Relaxed structures from a DFT study of the 180° domain wall on (010) in polar orthorhombic (Pca21) ZrO2

They can include metastable forms and reference structures, such as a clean host or a free molecule. Learned potentials proposed many of the starting structures, and made any amorphous part.

The unit cell (ZrO2), relaxed in r2SCAN+rVV10:
{"group": "Pca2_1", "cell": {"a": 5.113, "b": 5.06, "c": 5.132}, "sites": [["O", "4a", 0.1305, 0.5727, 0.6358], ["O", "4a", 0.237, 0.0399, 0.2458], ["Zr", "4a", 0.0299, 0.7672, 0.9984]]}

The unit cell (ZrO2), relaxed in LDA:
{"group": "Pca2_1", "cell": {"a": 5.057, "b": 5.016, "c": 5.085}, "sites": [["O", "4a", 0.131, 0.5725, 0.6377], ["O", "4a", 0.2375, 0.0401, 0.244], ["Zr", "4a", 0.0304, 0.7676, 0.9983]]}

The unit cell (ZrO2), relaxed in HSE06:
{"group": "Pca2_1", "cell": {"a": 5.109, "b": 5.057, "c": 5.128}, "sites": [["O", "4a", 0.1341, 0.5691, 0.6398], ["O", "4a", 0.2349, 0.0376, 0.2438], ["Zr", "4a", 0.0298, 0.7665, 0.9964]]}

The unit cell (ZrO2), relaxed in r2SCAN:
{"group": "Pca2_1", "cell": {"a": 5.127, "b": 5.072, "c": 5.144}, "sites": [["O", "4a", 0.1323, 0.5707, 0.6378], ["O", "4a", 0.2355, 0.0388, 0.2446], ["Zr", "4a", 0.0297, 0.7668, 0.9976]]}

The unit cell (ZrO2), relaxed in PBEsol:
{"group": "Pca2_1", "cell": {"a": 5.099, "b": 5.05, "c": 5.122}, "sites": [["O", "4a", 0.1314, 0.5719, 0.6375], ["O", "4a", 0.2365, 0.0396, 0.2442], ["Zr", "4a", 0.0303, 0.7673, 0.9983]]}
